Relaxed structures from a DFT study of these cases:
- a 2-atom Rh cluster on Ge(100)-(2×1), with one H on each dimer atom
- a single Rh adatom on Ge(100)-(2×1), with one H on each dimer atom
- a 3-atom Rh cluster on Ge(100)-(2×1), with one H on each dimer atom

They can include metastable forms and reference structures, such as a clean host or a free molecule. Learned potentials proposed many of the starting structures, and made any amorphous part.

A slab (Ge56H24Rh, net moment 1 μB), relaxed in r2SCAN+rVV10 with the first 32 atoms held:
81
Lattice="11.3135 0 0 0 11.3135 0 0 0 29.2" pbc="T T F"
H 3.676 0.85 2.007
H 9.33 0.848 2
H 4.807 1.982 2.007
H 10.466 1.984 2
H 0.845 3.676 2
H 6.504 3.679 2.007
H 1.981 4.812 2
H 7.635 4.81 2.007
H 3.673 6.505 2
H 9.332 6.507 2.007
H 4.81 7.641 2
H 10.464 7.638 2.007
H 0.847 9.335 2.007
H 6.502 9.333 2
H 1.979 10.467 2.007
H 7.638 10.469 2
Ge 2.827 0.002 2.937
Ge 8.484 0.002 2.937
Ge -0.001 2.83 2.937
Ge 5.656 2.83 2.937
Ge 2.827 5.659 2.937
Ge 8.484 5.659 2.937
Ge -0.001 8.487 2.937
Ge 5.656 8.487 2.937
Ge 1.413 1.416 4.352
Ge 7.07 1.416 4.352
Ge 4.241 4.244 4.352
Ge 9.898 4.244 4.352
Ge 1.413 7.073 4.352
Ge 7.07 7.073 4.352
Ge 4.241 9.901 4.352
Ge 9.898 9.901 4.352
Ge 11.293 0.013 5.764
Ge 8.501 2.823 5.763
Ge 2.805 2.853 5.757
Ge 0.027 5.63 5.759
Ge 5.645 5.678 5.752
Ge 2.827 8.472 5.761
Ge 8.464 8.509 5.759
Ge 5.677 11.295 5.754
Ge 4.241 1.415 7.08
Ge 7.085 4.269 7.113
Ge 9.9 7.066 7.082
Ge 1.385 9.88 7.131
Ge 9.905 1.427 7.236
Ge 4.237 7.073 7.211
Ge 7.07 9.904 7.247
Ge 1.417 4.237 7.261
Ge 2.821 0.004 8.447
Ge 5.667 2.827 8.441
Ge 8.527 5.676 8.512
Ge 11.302 8.412 8.53
Ge 8.491 0.02 8.685
Ge 11.299 2.836 8.72
Ge 2.856 5.664 8.683
Ge 5.618 8.494 8.669
Ge 1.491 1.333 10.005
Ge 7.012 1.512 9.999
Ge 4.333 4.16 9.99
Ge 7.083 7.021 10.014
Ge 4.165 9.994 9.993
Ge 9.9 4.365 10.092
Ge 1.393 7.066 10.089
Ge 9.957 9.843 10.058
Rh 10.294 6.763 10.805
Ge 5.142 0.541 11.251
Ge 3.365 2.298 11.258
Ge 7.984 3.377 11.273
Ge 6.19 5.115 11.275
Ge 2.32 9.009 11.269
Ge 0.554 10.773 11.287
Ge 8.595 8.324 11.413
Ge 0.46 5.299 11.873
H 9.919 6.721 12.339
H 5.515 0.152 12.693
H 3.001 2.675 12.704
H 8.299 2.981 12.728
H 5.795 5.498 12.712
H 2.708 8.67 12.721
H 0.185 11.155 12.732
H 8.116 8.796 12.785

A slab (Ge56H24Rh, net moment 1 μB), relaxed in r2SCAN+rVV10 with the first 32 atoms held:
81
Lattice="11.3135 0 0 0 11.3135 0 0 0 29.2" pbc="T T F"
H 3.676 0.85 2.007
H 9.33 0.848 2
H 4.807 1.982 2.007
H 10.466 1.984 2
H 0.845 3.676 2
H 6.504 3.679 2.007
H 1.981 4.812 2
H 7.635 4.81 2.007
H 3.673 6.505 2
H 9.332 6.507 2.007
H 4.81 7.641 2
H 10.464 7.638 2.007
H 0.847 9.335 2.007
H 6.502 9.333 2
H 1.979 10.467 2.007
H 7.638 10.469 2
Ge 2.827 0.002 2.937
Ge 8.484 0.002 2.937
Ge -0.001 2.83 2.937
Ge 5.656 2.83 2.937
Ge 2.827 5.659 2.937
Ge 8.484 5.659 2.937
Ge -0.001 8.487 2.937
Ge 5.656 8.487 2.937
Ge 1.413 1.416 4.352
Ge 7.07 1.416 4.352
Ge 4.241 4.244 4.352
Ge 9.898 4.244 4.352
Ge 1.413 7.073 4.352
Ge 7.07 7.073 4.352
Ge 4.241 9.901 4.352
Ge 9.898 9.901 4.352
Ge 5.662 5.663 5.725
Ge 2.831 8.494 5.725
Ge 11.291 0.018 5.777
Ge 2.813 2.835 5.755
Ge 8.499 2.808 5.777
Ge 0.003 5.644 5.755
Ge 8.463 8.509 5.777
Ge 5.678 11.294 5.776
Ge 4.24 1.419 7.12
Ge 7.05 4.238 7.118
Ge 4.271 7.102 7.122
Ge 9.901 7.071 7.12
Ge 1.407 9.882 7.118
Ge 1.361 4.193 7.222
Ge 9.895 1.412 7.277
Ge 7.05 9.881 7.282
Ge 2.838 5.675 8.449
Ge 5.614 2.859 8.517
Ge 8.471 5.654 8.472
Ge 0.028 8.445 8.517
Ge 2.823 11.302 8.472
Ge 5.602 8.432 8.719
Ge 8.475 11.305 8.724
Ge 11.307 2.825 8.764
Ge 1.501 1.315 10.042
Ge 6.974 1.479 10.022
Ge 9.797 4.332 10.041
Ge 7.104 6.962 10.024
Ge 9.962 9.804 10.022
Ge 4.131 9.934 10.023
Ge 4.288 4.081 10.206
Ge 1.254 7.118 10.204
Rh 3.476 6.301 10.543
Ge 5.155 0.437 11.29
Ge 7.963 3.322 11.292
Ge 8.922 7.985 11.29
Ge 0.491 10.794 11.292
Ge 3.369 2.164 11.382
Ge 6.209 5.115 11.372
Ge 10.65 6.199 11.38
Ge 2.283 9.041 11.37
H 5.577 0.022 12.71
H 8.357 2.938 12.73
H 8.508 8.407 12.71
H 0.106 11.188 12.73
H 2.961 2.486 12.829
H 5.998 5.517 12.844
H 10.972 5.792 12.827
H 2.685 8.824 12.841

A slab (Ge56H24Rh), relaxed in PBEsol with the first 32 atoms held:
81
Lattice="11.3135 0 0 0 11.3135 0 0 0 29.2" pbc="T T F"
H 3.676 0.85 2.007
H 9.33 0.848 2
H 4.807 1.982 2.007
H 10.466 1.984 2
H 0.845 3.676 2
H 6.504 3.679 2.007
H 1.981 4.812 2
H 7.635 4.81 2.007
H 3.673 6.505 2
H 9.332 6.507 2.007
H 4.81 7.641 2
H 10.464 7.638 2.007
H 0.847 9.335 2.007
H 6.502 9.333 2
H 1.979 10.467 2.007
H 7.638 10.469 2
Ge 2.827 0.002 2.937
Ge 8.484 0.002 2.937
Ge -0.001 2.83 2.937
Ge 5.656 2.83 2.937
Ge 2.827 5.659 2.937
Ge 8.484 5.659 2.937
Ge -0.001 8.487 2.937
Ge 5.656 8.487 2.937
Ge 1.413 1.416 4.352
Ge 7.07 1.416 4.352
Ge 4.241 4.244 4.352
Ge 9.898 4.244 4.352
Ge 1.413 7.073 4.352
Ge 7.07 7.073 4.352
Ge 4.241 9.901 4.352
Ge 9.898 9.901 4.352
Ge 11.294 0.011 5.763
Ge 8.499 2.828 5.771
Ge 2.803 2.854 5.761
Ge 0.03 5.627 5.765
Ge 5.644 5.678 5.763
Ge 2.83 8.472 5.771
Ge 8.463 8.508 5.767
Ge 5.675 11.296 5.76
Ge 4.24 1.417 7.091
Ge 7.089 4.276 7.136
Ge 9.904 7.063 7.097
Ge 1.381 9.878 7.138
Ge 9.899 1.419 7.228
Ge 4.239 7.074 7.229
Ge 1.418 4.238 7.274
Ge 7.068 9.904 7.256
Ge 5.658 2.834 8.461
Ge 2.822 11.311 8.461
Ge 8.552 5.666 8.555
Ge 11.3 8.417 8.556
Ge 8.485 0.027 8.696
Ge 11.287 2.821 8.719
Ge 2.836 5.683 8.716
Ge 5.633 8.487 8.698
Ge 1.487 1.334 10.013
Ge 6.99 1.5 10.011
Ge 4.324 4.172 10.013
Ge 4.158 9.981 10.012
Ge 9.908 4.305 10.125
Ge 7.107 7.011 10.062
Ge 1.352 7.062 10.127
Ge 9.96 9.867 10.062
Rh 10.232 6.732 10.716
Ge 5.115 0.543 11.278
Ge 3.352 2.306 11.278
Ge 7.966 3.353 11.301
Ge 6.193 5.101 11.312
Ge 2.303 9.007 11.301
Ge 0.556 10.779 11.312
Ge 8.636 8.34 11.431
Ge 0.368 5.307 11.913
H 10.098 6.832 12.297
H 5.497 0.162 12.732
H 2.974 2.684 12.733
H 8.288 2.956 12.767
H 5.801 5.477 12.764
H 2.695 8.68 12.767
H 0.178 11.167 12.764
H 8.231 8.745 12.862

A slab (Ge56H24Rh), relaxed in rev-vdW-DF2 with the first 32 atoms held:
81
Lattice="11.3135 0 0 0 11.3135 0 0 0 29.2" pbc="T T F"
H 3.676 0.85 2.007
H 9.33 0.848 2
H 4.807 1.982 2.007
H 10.466 1.984 2
H 0.845 3.676 2
H 6.504 3.679 2.007
H 1.981 4.812 2
H 7.635 4.81 2.007
H 3.673 6.505 2
H 9.332 6.507 2.007
H 4.81 7.641 2
H 10.464 7.638 2.007
H 0.847 9.335 2.007
H 6.502 9.333 2
H 1.979 10.467 2.007
H 7.638 10.469 2
Ge 2.827 0.002 2.937
Ge 8.484 0.002 2.937
Ge -0.001 2.83 2.937
Ge 5.656 2.83 2.937
Ge 2.827 5.659 2.937
Ge 8.484 5.659 2.937
Ge -0.001 8.487 2.937
Ge 5.656 8.487 2.937
Ge 1.413 1.416 4.352
Ge 7.07 1.416 4.352
Ge 4.241 4.244 4.352
Ge 9.898 4.244 4.352
Ge 1.413 7.073 4.352
Ge 7.07 7.073 4.352
Ge 4.241 9.901 4.352
Ge 9.898 9.901 4.352
Ge 11.298 0.007 5.802
Ge 8.497 2.827 5.799
Ge 2.806 2.852 5.791
Ge 0.026 5.632 5.796
Ge 5.644 5.676 5.788
Ge 2.825 8.477 5.801
Ge 8.466 8.507 5.796
Ge 5.673 11.299 5.791
Ge 4.237 1.415 7.156
Ge 7.084 4.273 7.188
Ge 9.898 7.062 7.16
Ge 1.378 9.869 7.217
Ge 9.905 1.429 7.287
Ge 1.418 4.239 7.324
Ge 4.243 7.079 7.275
Ge 7.073 9.909 7.307
Ge 2.821 0.001 8.56
Ge 5.662 2.831 8.55
Ge 8.538 5.663 8.629
Ge 11.289 8.399 8.662
Ge 8.497 0.024 8.779
Ge 11.286 2.843 8.812
Ge 2.847 5.68 8.786
Ge 5.638 8.489 8.772
Ge 1.485 1.349 10.134
Ge 7.015 1.507 10.123
Ge 4.33 4.179 10.125
Ge 4.179 9.986 10.123
Ge 9.921 4.362 10.239
Ge 7.11 7.026 10.161
Ge 1.387 7.056 10.248
Ge 9.96 9.863 10.193
Rh 10.318 6.711 11.031
Ge 5.145 0.542 11.426
Ge 3.358 2.316 11.428
Ge 7.992 3.367 11.447
Ge 2.329 9.009 11.45
Ge 6.191 5.126 11.453
Ge 0.553 10.793 11.465
Ge 8.641 8.322 11.597
Ge 0.485 5.29 12.157
H 9.882 6.58 12.561
H 5.538 0.139 12.879
H 2.973 2.706 12.887
H 8.323 2.951 12.914
H 5.777 5.524 12.902
H 2.738 8.657 12.912
H 0.16 11.192 12.919
H 8.111 8.815 12.965

A slab (Ge56H24Rh2), relaxed in r2SCAN+rVV10 with the first 32 atoms held:
82
Lattice="11.3135 0 0 0 11.3135 0 0 0 29.2" pbc="T T F"
H 3.676 0.85 2.007
H 9.33 0.848 2
H 4.807 1.982 2.007
H 10.466 1.984 2
H 0.845 3.676 2
H 6.504 3.679 2.007
H 1.981 4.812 2
H 7.635 4.81 2.007
H 3.673 6.505 2
H 9.332 6.507 2.007
H 4.81 7.641 2
H 10.464 7.638 2.007
H 0.847 9.335 2.007
H 6.502 9.333 2
H 1.979 10.467 2.007
H 7.638 10.469 2
Ge 2.827 0.002 2.937
Ge 8.484 0.002 2.937
Ge -0.001 2.83 2.937
Ge 5.656 2.83 2.937
Ge 2.827 5.659 2.937
Ge 8.484 5.659 2.937
Ge -0.001 8.487 2.937
Ge 5.656 8.487 2.937
Ge 1.413 1.416 4.352
Ge 7.07 1.416 4.352
Ge 4.241 4.244 4.352
Ge 9.898 4.244 4.352
Ge 1.413 7.073 4.352
Ge 7.07 7.073 4.352
Ge 4.241 9.901 4.352
Ge 9.898 9.901 4.352
Ge 2.853 8.469 5.747
Ge 5.676 0.002 5.757
Ge 11.293 0.028 5.754
Ge 8.502 2.808 5.775
Ge 2.805 2.852 5.764
Ge 0.002 5.641 5.76
Ge 5.635 5.669 5.755
Ge 8.471 8.492 5.756
Ge 4.244 1.435 7.118
Ge 7.052 4.241 7.123
Ge 9.867 7.038 7.123
Ge 1.405 9.892 7.073
Ge 1.395 4.241 7.236
Ge 4.252 7.083 7.217
Ge 7.082 9.911 7.204
Ge 9.925 1.423 7.262
Ge -0.001 8.468 8.437
Ge 2.844 11.286 8.441
Ge 5.664 2.819 8.549
Ge 8.437 5.633 8.528
Ge 2.814 5.667 8.648
Ge 5.728 8.457 8.641
Ge 8.522 11.282 8.669
Ge 11.308 2.859 8.754
Ge 4.177 9.869 9.922
Ge 1.516 1.315 10.004
Ge 7.049 1.427 10.008
Ge 4.437 4.415 10.02
Ge 1.317 7.11 9.978
Ge 10.013 9.813 9.992
Ge 9.755 4.287 10.091
Ge 7.11 6.989 10.061
Ge 5.249 0.306 11.209
Ge 2.333 8.94 11.235
Ge 3.502 2.046 11.289
Ge 10.771 6.181 11.278
Ge 9.026 7.969 11.26
Ge 0.59 10.73 11.267
Rh 5.415 6.005 11.408
Ge 8.123 3.045 11.491
H 3.947 5.762 12.25
Rh 3.911 4.004 12.427
H 8.951 2.241 12.523
Ge 6.27 4.291 12.728
H 11.193 5.835 12.717
H 8.7 8.378 12.708
H 2.738 8.579 12.674
H 0.218 11.112 12.71
H 5.599 11.276 12.667
H 3.446 2.508 13.079

A slab (Ge56H24Rh2), relaxed in PBEsol with the first 32 atoms held:
82
Lattice="11.3135 0 0 0 11.3135 0 0 0 29.2" pbc="T T F"
H 3.676 0.85 2.007
H 9.33 0.848 2
H 4.807 1.982 2.007
H 10.466 1.984 2
H 0.845 3.676 2
H 6.504 3.679 2.007
H 1.981 4.812 2
H 7.635 4.81 2.007
H 3.673 6.505 2
H 9.332 6.507 2.007
H 4.81 7.641 2
H 10.464 7.638 2.007
H 0.847 9.335 2.007
H 6.502 9.333 2
H 1.979 10.467 2.007
H 7.638 10.469 2
Ge 2.827 0.002 2.937
Ge 8.484 0.002 2.937
Ge -0.001 2.83 2.937
Ge 5.656 2.83 2.937
Ge 2.827 5.659 2.937
Ge 8.484 5.659 2.937
Ge -0.001 8.487 2.937
Ge 5.656 8.487 2.937
Ge 1.413 1.416 4.352
Ge 7.07 1.416 4.352
Ge 4.241 4.244 4.352
Ge 9.898 4.244 4.352
Ge 1.413 7.073 4.352
Ge 7.07 7.073 4.352
Ge 4.241 9.901 4.352
Ge 9.898 9.901 4.352
Ge 5.677 0.001 5.763
Ge 11.292 0.029 5.758
Ge 8.501 2.808 5.781
Ge 2.804 2.853 5.768
Ge 0.002 5.641 5.766
Ge 5.635 5.669 5.76
Ge 2.853 8.469 5.753
Ge 8.472 8.491 5.76
Ge 4.241 1.432 7.128
Ge 7.047 4.239 7.136
Ge 9.864 7.036 7.135
Ge 1.404 9.892 7.081
Ge 1.397 4.242 7.246
Ge 4.256 7.086 7.226
Ge 7.081 9.909 7.213
Ge 9.926 1.426 7.27
Ge 8.433 5.634 8.546
Ge 0 8.466 8.451
Ge 2.841 11.285 8.457
Ge 5.66 2.812 8.57
Ge 2.823 5.667 8.661
Ge 5.735 8.451 8.658
Ge 8.525 11.281 8.68
Ge 11.305 2.861 8.766
Ge 4.177 9.864 9.935
Ge 1.513 1.318 10.017
Ge 7.053 1.423 10.03
Ge 1.32 7.108 9.992
Ge 10.016 9.814 10.007
Ge 9.755 4.288 10.11
Ge 4.437 4.41 10.05
Ge 7.105 6.981 10.09
Ge 5.246 0.302 11.226
Ge 3.507 2.05 11.292
Ge 10.771 6.186 11.292
Ge 9.029 7.968 11.274
Ge 2.333 8.939 11.251
Ge 0.596 10.727 11.282
Rh 5.429 5.992 11.441
Ge 8.128 3.043 11.513
H 3.957 5.758 12.287
Rh 3.924 4 12.449
H 8.964 2.236 12.554
H 11.191 5.84 12.744
H 8.71 8.375 12.736
H 2.738 8.579 12.702
H 0.22 11.111 12.736
H 5.591 11.276 12.697
Ge 6.266 4.264 12.755
H 3.467 2.515 13.114

A slab (Ge56H24Rh2), relaxed in rev-vdW-DF2 with the first 32 atoms held:
82
Lattice="11.3135 0 0 0 11.3135 0 0 0 29.2" pbc="T T F"
H 3.676 0.85 2.007
H 9.33 0.848 2
H 4.807 1.982 2.007
H 10.466 1.984 2
H 0.845 3.676 2
H 6.504 3.679 2.007
H 1.981 4.812 2
H 7.635 4.81 2.007
H 3.673 6.505 2
H 9.332 6.507 2.007
H 4.81 7.641 2
H 10.464 7.638 2.007
H 0.847 9.335 2.007
H 6.502 9.333 2
H 1.979 10.467 2.007
H 7.638 10.469 2
Ge 2.827 0.002 2.937
Ge 8.484 0.002 2.937
Ge -0.001 2.83 2.937
Ge 5.656 2.83 2.937
Ge 2.827 5.659 2.937
Ge 8.484 5.659 2.937
Ge -0.001 8.487 2.937
Ge 5.656 8.487 2.937
Ge 1.413 1.416 4.352
Ge 7.07 1.416 4.352
Ge 4.241 4.244 4.352
Ge 9.898 4.244 4.352
Ge 1.413 7.073 4.352
Ge 7.07 7.073 4.352
Ge 4.241 9.901 4.352
Ge 9.898 9.901 4.352
Ge 5.675 0.005 5.793
Ge 11.294 0.026 5.788
Ge 8.5 2.809 5.812
Ge 2.806 2.85 5.799
Ge 11.312 5.645 5.796
Ge 5.638 5.666 5.791
Ge 2.851 8.47 5.783
Ge 8.475 8.488 5.789
Ge 1.402 9.889 7.146
Ge 4.241 1.434 7.194
Ge 7.048 4.238 7.201
Ge 9.863 7.036 7.2
Ge 9.929 1.427 7.323
Ge 1.397 4.243 7.297
Ge 4.255 7.084 7.28
Ge 7.083 9.91 7.261
Ge 11.312 8.465 8.547
Ge 2.842 11.282 8.549
Ge 8.434 5.631 8.642
Ge 5.665 2.811 8.667
Ge 2.823 5.661 8.744
Ge 5.743 8.448 8.731
Ge 11.304 2.868 8.847
Ge 8.523 11.284 8.755
Ge 4.183 9.851 10.046
Ge 1.513 1.327 10.127
Ge 7.064 1.421 10.149
Ge 1.322 7.099 10.11
Ge 10.007 9.82 10.123
Ge 9.752 4.279 10.234
Ge 4.431 4.414 10.175
Ge 7.09 6.976 10.205
Ge 5.269 0.275 11.372
Ge 10.777 6.175 11.446
Ge 9.012 7.974 11.425
Ge 2.342 8.928 11.399
Ge 0.589 10.739 11.43
Ge 3.509 2.037 11.454
Rh 5.401 6.011 11.591
Ge 8.123 3.038 11.675
H 3.926 5.785 12.449
Rh 3.883 4.012 12.615
H 8.984 2.21 12.692
H 5.633 11.23 12.842
H 11.218 5.814 12.896
H 8.677 8.405 12.884
H 2.762 8.56 12.851
H 0.198 11.14 12.883
Ge 6.251 4.301 12.959
H 3.418 2.518 13.287

A slab (Ge56H24Rh3, net moment 1 μB), relaxed in r2SCAN+rVV10 with the first 32 atoms held:
83
Lattice="11.3135 0 0 0 11.3135 0 0 0 29.2" pbc="T T F"
H 3.676 0.85 2.007
H 9.33 0.848 2
H 4.807 1.982 2.007
H 10.466 1.984 2
H 0.845 3.676 2
H 6.504 3.679 2.007
H 1.981 4.812 2
H 7.635 4.81 2.007
H 3.673 6.505 2
H 9.332 6.507 2.007
H 4.81 7.641 2
H 10.464 7.638 2.007
H 0.847 9.335 2.007
H 6.502 9.333 2
H 1.979 10.467 2.007
H 7.638 10.469 2
Ge 2.827 0.002 2.937
Ge 8.484 0.002 2.937
Ge -0.001 2.83 2.937
Ge 5.656 2.83 2.937
Ge 2.827 5.659 2.937
Ge 8.484 5.659 2.937
Ge -0.001 8.487 2.937
Ge 5.656 8.487 2.937
Ge 1.413 1.416 4.352
Ge 7.07 1.416 4.352
Ge 4.241 4.244 4.352
Ge 9.898 4.244 4.352
Ge 1.413 7.073 4.352
Ge 7.07 7.073 4.352
Ge 4.241 9.901 4.352
Ge 9.898 9.901 4.352
Ge 11.297 5.658 5.748
Ge 2.828 8.504 5.749
Ge 11.286 0.023 5.779
Ge 8.541 2.786 5.752
Ge 2.8 2.863 5.756
Ge 5.623 5.686 5.754
Ge 8.463 8.512 5.78
Ge 5.7 11.256 5.751
Ge 4.219 1.362 7.033
Ge 7.113 4.259 7.035
Ge 9.882 7.067 7.138
Ge 1.418 9.918 7.138
Ge 1.334 4.229 7.223
Ge 4.262 7.157 7.221
Ge 9.926 1.421 7.301
Ge 7.069 9.877 7.302
Ge 5.798 2.675 8.304
Ge 2.838 0.032 8.499
Ge 8.457 5.636 8.491
Ge 2.643 5.853 8.529
Ge 11.307 8.494 8.503
Ge 8.487 0.002 8.738
Ge 0.049 2.811 8.795
Ge 5.676 8.443 8.799
Ge 4.311 4.189 9.51
Ge 9.792 4.297 10.033
Ge 4.183 10.011 10.041
Ge 1.747 1.528 10.125
Ge 7.002 1.48 10.089
Ge 6.975 6.737 10.12
Ge 9.968 9.835 10.065
Ge 1.285 7.206 10.231
Rh 2.973 5.517 11.091
Rh 3.715 2.687 11.217
Rh 5.799 4.773 11.235
Ge 5.058 0.595 11.341
Ge 7.892 3.428 11.329
Ge 10.634 6.204 11.323
Ge 8.846 7.949 11.264
Ge 2.265 9.18 11.329
Ge 0.53 10.971 11.264
H 5.191 3.292 12
Ge 4.791 6.586 12.271
Ge 2.133 3.732 12.523
H 5.551 0.104 12.722
H 8.386 2.936 12.71
H 2.649 5.78 12.65
H 8.536 8.353 12.72
H 0.119 11.281 12.718
H 11.007 5.83 12.771
H 2.626 8.808 12.78

A slab (Ge56H24Rh3, net moment 1 μB), relaxed in PBEsol with the first 32 atoms held:
83
Lattice="11.3135 0 0 0 11.3135 0 0 0 29.2" pbc="T T F"
H 3.676 0.85 2.007
H 9.33 0.848 2
H 4.807 1.982 2.007
H 10.466 1.984 2
H 0.845 3.676 2
H 6.504 3.679 2.007
H 1.981 4.812 2
H 7.635 4.81 2.007
H 3.673 6.505 2
H 9.332 6.507 2.007
H 4.81 7.641 2
H 10.464 7.638 2.007
H 0.847 9.335 2.007
H 6.502 9.333 2
H 1.979 10.467 2.007
H 7.638 10.469 2
Ge 2.827 0.002 2.937
Ge 8.484 0.002 2.937
Ge -0.001 2.83 2.937
Ge 5.656 2.83 2.937
Ge 2.827 5.659 2.937
Ge 8.484 5.659 2.937
Ge -0.001 8.487 2.937
Ge 5.656 8.487 2.937
Ge 1.413 1.416 4.352
Ge 7.07 1.416 4.352
Ge 4.241 4.244 4.352
Ge 9.898 4.244 4.352
Ge 1.413 7.073 4.352
Ge 7.07 7.073 4.352
Ge 4.241 9.901 4.352
Ge 9.898 9.901 4.352
Ge 11.284 0.023 5.786
Ge 8.544 2.782 5.758
Ge 2.797 2.866 5.761
Ge 5.62 5.689 5.759
Ge 11.295 5.658 5.751
Ge 2.827 8.507 5.752
Ge 8.462 8.516 5.787
Ge 5.703 11.253 5.757
Ge 4.213 1.357 7.04
Ge 7.115 4.263 7.041
Ge 9.883 7.068 7.149
Ge 1.323 4.224 7.233
Ge 4.267 7.166 7.23
Ge 1.419 9.918 7.152
Ge 9.924 1.418 7.319
Ge 7.07 9.879 7.32
Ge 5.814 2.656 8.308
Ge 2.835 0.032 8.521
Ge 8.459 5.638 8.507
Ge 2.618 5.875 8.521
Ge 0.004 8.483 8.524
Ge 8.486 0.003 8.768
Ge 0.049 2.803 8.819
Ge 5.682 8.44 8.824
Ge 4.312 4.197 9.478
Ge 6.998 1.487 10.128
Ge 9.781 4.287 10.052
Ge 6.968 6.72 10.146
Ge 9.977 9.828 10.091
Ge 4.194 10.018 10.063
Ge 1.766 1.542 10.156
Ge 1.288 7.203 10.282
Rh 2.966 5.517 11.05
Rh 3.718 2.715 11.214
Rh 5.768 4.79 11.233
Ge 10.625 6.192 11.347
Ge 8.842 7.941 11.286
Ge 0.54 10.979 11.286
Ge 5.029 0.626 11.367
Ge 7.853 3.467 11.352
Ge 2.275 9.19 11.353
H 5.189 3.303 12.007
Ge 4.748 6.664 12.188
Ge 2.094 3.762 12.485
H 2.635 5.826 12.609
H 8.356 2.988 12.748
H 5.514 0.124 12.76
H 11.018 5.803 12.801
H 8.532 8.347 12.754
H 2.655 8.79 12.808
H 0.125 11.281 12.753

A slab (Ge56H24Rh3, net moment 1 μB), relaxed in rev-vdW-DF2 with the first 32 atoms held:
83
Lattice="11.3135 0 0 0 11.3135 0 0 0 29.2" pbc="T T F"
H 3.676 0.85 2.007
H 9.33 0.848 2
H 4.807 1.982 2.007
H 10.466 1.984 2
H 0.845 3.676 2
H 6.504 3.679 2.007
H 1.981 4.812 2
H 7.635 4.81 2.007
H 3.673 6.505 2
H 9.332 6.507 2.007
H 4.81 7.641 2
H 10.464 7.638 2.007
H 0.847 9.335 2.007
H 6.502 9.333 2
H 1.979 10.467 2.007
H 7.638 10.469 2
Ge 2.827 0.002 2.937
Ge 8.484 0.002 2.937
Ge -0.001 2.83 2.937
Ge 5.656 2.83 2.937
Ge 2.827 5.659 2.937
Ge 8.484 5.659 2.937
Ge -0.001 8.487 2.937
Ge 5.656 8.487 2.937
Ge 1.413 1.416 4.352
Ge 7.07 1.416 4.352
Ge 4.241 4.244 4.352
Ge 9.898 4.244 4.352
Ge 1.413 7.073 4.352
Ge 7.07 7.073 4.352
Ge 4.241 9.901 4.352
Ge 9.898 9.901 4.352
Ge 11.286 0.022 5.814
Ge 8.542 2.786 5.786
Ge 2.8 2.866 5.792
Ge 5.619 5.687 5.791
Ge 11.295 5.66 5.784
Ge 2.826 8.505 5.785
Ge 8.465 8.512 5.815
Ge 5.701 11.256 5.786
Ge 4.217 1.361 7.103
Ge 7.12 4.267 7.104
Ge 9.882 7.066 7.213
Ge 1.417 9.917 7.212
Ge 1.33 4.229 7.291
Ge 4.259 7.158 7.292
Ge 9.926 1.421 7.366
Ge 7.067 9.874 7.367
Ge 5.817 2.663 8.402
Ge 2.843 0.027 8.607
Ge 8.457 5.639 8.605
Ge 2.618 5.869 8.636
Ge 11.311 8.488 8.617
Ge 8.48 0.007 8.833
Ge 0.056 2.804 8.892
Ge 5.685 8.43 8.897
Ge 4.313 4.184 9.633
Ge 7.005 1.478 10.239
Ge 9.796 4.286 10.168
Ge 9.958 9.842 10.2
Ge 4.198 10.002 10.169
Ge 1.765 1.542 10.258
Ge 6.947 6.718 10.259
Ge 1.278 7.204 10.409
Rh 2.968 5.529 11.228
Rh 3.719 2.697 11.388
Rh 5.798 4.774 11.395
Ge 8.801 7.97 11.425
Ge 0.518 10.998 11.426
Ge 5.046 0.59 11.516
Ge 7.897 3.434 11.514
Ge 10.602 6.208 11.502
Ge 2.276 9.193 11.502
H 5.196 3.297 12.187
Ge 1.986 3.72 12.563
Ge 4.759 6.488 12.587
H 2.589 5.898 12.765
H 0.091 0.011 12.892
H 5.566 0.059 12.894
H 8.433 2.908 12.888
H 8.482 8.396 12.893
H 10.988 5.812 12.962
H 2.662 8.812 12.966
